Relaxed structures: amorphous Ge2Sc2O7 on GaN

The learned potential PET-MAD made the insulator by melting and quenching. DFT then relaxed each cell, the stacks only partly.

A periodic stack with two interfaces, and hydrogen caps where the channel is cut (Ga120Ge22H18N120O86Sc22), relaxed in r2SCAN:
388
Lattice="9.5674 5.5237 0 -9.5674 5.5237 0 0 0 47.6151" pbc="T T T"
Ga 0.008 0.034 0.042
Ga -1.494 8.316 0.029
Ga 1.625 8.285 0.008
Ga -6.405 5.507 0.066
Ga -0.015 5.52 0.058
Ga 3.165 5.526 0.068
N -3.137 7.358 0.548
N -0.004 1.882 0.604
N 4.772 4.561 0.579
N 7.96 4.621 0.643
N 6.372 7.332 0.595
N 3.22 7.386 0.628
N 3.177 1.845 0.651
N -4.781 4.579 0.657
N -1.622 4.622 0.666
N 1.588 4.608 0.706
N 0.04 7.371 0.664
N 1.581 10.113 0.684
Ga 3.184 1.848 2.593
Ga 0.001 1.853 2.574
Ga -4.782 4.596 2.595
Ga -1.601 4.607 2.6
Ga 1.592 4.6 2.616
Ga 4.785 4.595 2.568
Ga 7.968 4.61 2.592
Ga -3.18 7.361 2.562
Ga 0.008 7.366 2.607
Ga 3.195 7.375 2.592
Ga 6.376 7.359 2.566
Ga 1.593 10.124 2.611
N 0 0 3.237
N -4.784 2.762 3.237
N -1.595 2.762 3.237
N 1.595 2.762 3.237
N 4.784 2.762 3.237
N -6.378 5.524 3.237
N -3.189 5.524 3.237
N 0 5.524 3.237
N 3.189 5.524 3.237
N 6.378 5.524 3.237
N -1.595 8.286 3.237
N 1.595 8.286 3.237
Ga 0 0 5.194
Ga -4.784 2.762 5.194
Ga -1.595 2.762 5.194
Ga 1.595 2.762 5.194
Ga 4.784 2.762 5.194
Ga -6.378 5.524 5.194
Ga -3.189 5.524 5.194
Ga 0 5.524 5.194
Ga 3.189 5.524 5.194
Ga 6.378 5.524 5.194
Ga -1.595 8.286 5.194
Ga 1.595 8.286 5.194
N -3.189 1.841 5.835
N 0 1.841 5.835
N 3.189 1.841 5.835
N -7.973 4.603 5.835
N -4.784 4.603 5.835
N -1.595 4.603 5.835
N 1.595 4.603 5.835
N 4.784 4.603 5.835
N 7.973 4.603 5.835
N -3.189 7.365 5.835
N 0 7.365 5.835
N 3.189 7.365 5.835
Ga -3.189 1.841 7.792
Ga 0 1.841 7.792
Ga 3.189 1.841 7.792
Ga -7.973 4.603 7.792
Ga -4.784 4.603 7.792
Ga -1.595 4.603 7.792
Ga 1.595 4.603 7.792
Ga 4.784 4.603 7.792
Ga 7.973 4.603 7.792
Ga -3.189 7.365 7.792
Ga 0 7.365 7.792
Ga 3.189 7.365 7.792
N 0 0 8.432
N -4.784 2.762 8.432
N -1.595 2.762 8.432
N 1.595 2.762 8.432
N 4.784 2.762 8.432
N -6.378 5.524 8.432
N -3.189 5.524 8.432
N 0 5.524 8.432
N 3.189 5.524 8.432
N 6.378 5.524 8.432
N -1.595 8.286 8.432
N 1.595 8.286 8.432
Ga 0 0 10.389
Ga -4.784 2.762 10.389
Ga -1.595 2.762 10.389
Ga 1.595 2.762 10.389
Ga 4.784 2.762 10.389
Ga -6.378 5.524 10.389
Ga -3.189 5.524 10.389
Ga 0 5.524 10.389
Ga 3.189 5.524 10.389
Ga 6.378 5.524 10.389
Ga -1.595 8.286 10.389
Ga 1.595 8.286 10.389
N -3.189 1.841 11.029
N 0 1.841 11.029
N 3.189 1.841 11.029
N -7.973 4.603 11.029
N -4.784 4.603 11.029
N -1.595 4.603 11.029
N 1.595 4.603 11.029
N 4.784 4.603 11.029
N 7.973 4.603 11.029
N -3.189 7.365 11.029
N 0 7.365 11.029
N 3.189 7.365 11.029
H -3.189 1.841 12.049
H 0 1.841 12.049
H 3.189 1.841 12.049
H -7.973 4.603 12.049
H -1.595 4.603 12.049
H 4.784 4.603 12.049
H -3.189 7.365 12.049
H 0 7.365 12.049
H 3.189 7.365 12.049
H -3.189 1.841 16.009
H 0 1.841 16.009
H 3.189 1.841 16.009
H -7.973 4.603 16.009
H -1.595 4.603 16.009
H 4.784 4.603 16.009
H -3.189 7.365 16.009
H 0 7.365 16.009
H 3.189 7.365 16.009
N -3.189 1.841 17.029
N 0 1.841 17.029
N 3.189 1.841 17.029
N -7.973 4.603 17.029
N -4.784 4.603 17.029
N -1.595 4.603 17.029
N 1.595 4.603 17.029
N 4.784 4.603 17.029
N 7.973 4.603 17.029
N -3.189 7.365 17.029
N 0 7.365 17.029
N 3.189 7.365 17.029
Ga 0 0 17.669
Ga -4.784 2.762 17.669
Ga -1.595 2.762 17.669
Ga 1.595 2.762 17.669
Ga 4.784 2.762 17.669
Ga -6.378 5.524 17.669
Ga -3.189 5.524 17.669
Ga 0 5.524 17.669
Ga 3.189 5.524 17.669
Ga 6.378 5.524 17.669
Ga -1.595 8.286 17.669
Ga 1.595 8.286 17.669
N 0 0 19.626
N -4.784 2.762 19.626
N -1.595 2.762 19.626
N 1.595 2.762 19.626
N 4.784 2.762 19.626
N -6.378 5.524 19.626
N -3.189 5.524 19.626
N 0 5.524 19.626
N 3.189 5.524 19.626
N 6.378 5.524 19.626
N -1.595 8.286 19.626
N 1.595 8.286 19.626
Ga -3.189 1.841 20.266
Ga 0 1.841 20.266
Ga 3.189 1.841 20.266
Ga -7.973 4.603 20.266
Ga -4.784 4.603 20.266
Ga -1.595 4.603 20.266
Ga 1.595 4.603 20.266
Ga 4.784 4.603 20.266
Ga 7.973 4.603 20.266
Ga -3.189 7.365 20.266
Ga 0 7.365 20.266
Ga 3.189 7.365 20.266
N -3.189 1.841 22.223
N 0 1.841 22.223
N 3.189 1.841 22.223
N -7.973 4.603 22.223
N -4.784 4.603 22.223
N -1.595 4.603 22.223
N 1.595 4.603 22.223
N 4.784 4.603 22.223
N 7.973 4.603 22.223
N -3.189 7.365 22.223
N 0 7.365 22.223
N 3.189 7.365 22.223
Ga 0 0 22.863
Ga -4.784 2.762 22.863
Ga -1.595 2.762 22.863
Ga 1.595 2.762 22.863
Ga 4.784 2.762 22.863
Ga -6.378 5.524 22.863
Ga -3.189 5.524 22.863
Ga 0 5.524 22.863
Ga 3.189 5.524 22.863
Ga 6.378 5.524 22.863
Ga -1.595 8.286 22.863
Ga 1.595 8.286 22.863
N 0 0 24.82
N -4.784 2.762 24.82
N -1.595 2.762 24.82
N 1.595 2.762 24.82
N 4.784 2.762 24.82
N -6.378 5.524 24.82
N -3.189 5.524 24.82
N 0 5.524 24.82
N 3.189 5.524 24.82
N 6.378 5.524 24.82
N -1.595 8.286 24.82
N 1.595 8.286 24.82
Ga 3.184 1.842 25.436
Ga -4.787 4.611 25.442
Ga -3.182 1.843 25.507
Ga -0.004 1.838 25.471
Ga -1.592 4.599 25.494
Ga 1.601 4.615 25.486
Ga 4.778 4.605 25.462
Ga -3.19 7.367 25.469
Ga 0.004 7.364 25.482
Ga 3.188 7.364 25.476
Ga -1.593 10.124 25.467
Ga 1.595 10.121 25.464
N -0.005 1.831 27.418
N 3.15 1.852 27.358
N -4.802 4.64 27.363
N 4.767 4.604 27.397
N -3.201 7.371 27.414
N 0.015 7.36 27.433
N 3.208 7.371 27.422
N -1.587 10.12 27.405
N 1.596 10.108 27.402
N -3.173 1.843 27.52
N -1.592 4.59 27.477
N 1.614 4.64 27.454
Ga -4.793 2.818 28.031
Ga 1.589 2.769 28.01
Ga 4.732 2.756 28.008
Ga -3.21 5.522 28.029
Ga -6.415 5.554 28.001
Ga 0.011 11.032 28.05
Ga 0.005 5.538 28.102
Ga 3.225 5.549 28.106
Ga 6.381 5.47 28.056
Ga -1.587 8.288 28.059
Ga 1.614 8.288 28.09
Ga -1.551 2.744 28.16
O 4.573 2.692 29.83
O 1.507 2.849 29.849
O -4.942 3.189 29.841
O 0.065 10.712 29.822
O 6.38 5.106 29.862
O -3.492 5.551 29.887
O -6.418 5.707 29.851
O -1.603 7.967 29.862
O 1.668 8.054 29.918
O -1.234 2.738 30.047
O 0.039 5.421 29.99
O 3.543 5.768 29.98
Ge -5.059 4.871 30.633
Ge 0.167 3.797 30.748
Sc -3.348 7.492 30.787
Ge 4.99 5.22 30.885
Sc 0.095 7.523 31.081
Sc 3.218 7.62 31.219
Sc 2.972 2.165 31.286
Ge -9.41 5.442 31.497
Sc -2.502 2.181 31.817
O -4.845 6.357 31.808
O 5.199 6.74 31.802
O 4.775 3.896 32.034
O 1.331 1.06 32.129
O -5.639 3.938 32.085
O 1.386 3.869 32.065
O -1.33 4.036 32.093
O 8.123 6.017 32.081
O -1.817 6.968 32.201
O 1.606 6.818 32.292
O 0.277 9.359 32.275
Ge -1.9 5.453 32.985
O 3.399 2.024 33.58
Sc 1.393 5.111 33.615
Sc -5.379 5.403 33.583
O -3.288 4.877 33.85
O -2.435 2.059 33.883
Sc 4.473 3.669 34.047
Sc 7.686 5.677 34.047
Sc 0.902 9.289 34.235
Sc 1.547 1.441 34.333
O 6.559 3.964 34.333
O -7.197 5.035 34.257
O -0.673 5.461 34.321
O 3.36 5.373 34.43
O -0.072 0.044 34.598
O 1.108 3.425 34.828
O 1.378 7.086 35.07
Sc -2.078 3.518 35.163
O 3.792 8.327 35.212
O -0.713 8.323 35.3
Ge 3.06 6.74 35.565
Ge -2.581 8.422 35.74
O -5.142 5.471 35.816
Ge -0.42 6.574 35.818
O -4.478 8.167 35.799
O -2.235 6.721 36.27
O 2.419 1.871 36.508
Ge -5.071 3.83 36.498
O -0.93 2.765 36.576
O -3.418 3.35 36.587
Ge -5.468 6.999 36.738
Sc 0.869 3.44 36.851
O 0.309 5.41 36.885
O -2.413 9.65 37.022
O 3.48 6.29 37.145
O -5.857 3.73 38.036
O 0.334 10.002 38.167
O -4.794 6.8 38.299
Ge -1.262 9.388 38.303
Sc -1.961 2.96 38.378
O -2.257 4.802 38.674
O 6.198 7.036 38.733
O -1.211 7.673 38.718
Sc 3.891 7.125 38.887
O 0.059 2.618 39.044
Sc -2.946 6.457 38.987
Sc 2.02 9.751 39.189
O 2.085 7.812 39.376
O 7.389 4.483 39.731
O 4.397 5.392 39.787
Ge 6.069 5.713 39.863
Sc 0.287 7.31 40.112
Ge -0.116 2.254 40.754
O 0.92 5.662 40.816
O -1.759 2.961 40.932
O 0.621 9.21 40.875
O -4.521 2.932 41.073
O -6.77 4.961 41.064
O -3.345 6.009 41.062
O -0.123 0.601 41.251
O 6.627 6.14 41.488
O -1.241 7.78 41.553
Sc -1.233 10.084 41.698
Sc -4.858 4.834 41.851
Ge -3.097 2.417 41.961
O 0.858 3.089 41.962
Ge 0.588 4.788 42.236
Ge 1.743 9.587 42.184
Ge -2.118 6.459 42.273
O -1.035 5.17 42.793
O 2.813 8.562 43.046
O -3.485 3.946 43.204
O 7.021 4.404 43.35
O -5.426 5.975 43.373
O 0.367 9.768 43.383
O 1.673 5.252 43.571
O 4.533 6.087 43.606
O -2.607 1.798 43.704
O -2.891 7.016 43.71
Ge 6.153 5.786 44.049
Sc 3.262 7.27 44.469
Sc -2.904 8.564 44.778
Ge -3.207 3.439 44.877
Ge -5.025 6.152 45.007
Ge 0.339 9.463 45.134
Ge 1.471 4.739 45.239
O 4.871 8.17 45.635
O 6.273 5.117 45.712
O -3.587 5.169 45.694
O -4.602 7.787 45.722
O 1.64 8.415 45.727
O -1.125 8.524 45.743
O -1.813 3.062 45.813
O 1.757 3.115 45.77
O -9.457 5.483 45.844
O -6.384 5.538 45.883
O 0.031 5.473 45.862
O 2.837 5.743 45.872
Ga 6.367 5.499 47.544
Ga -4.768 2.761 47.563
Ga -1.608 2.792 47.595
Ga 1.605 2.79 47.574
Ga -3.202 5.475 47.581
Ga -4.808 8.224 47.575
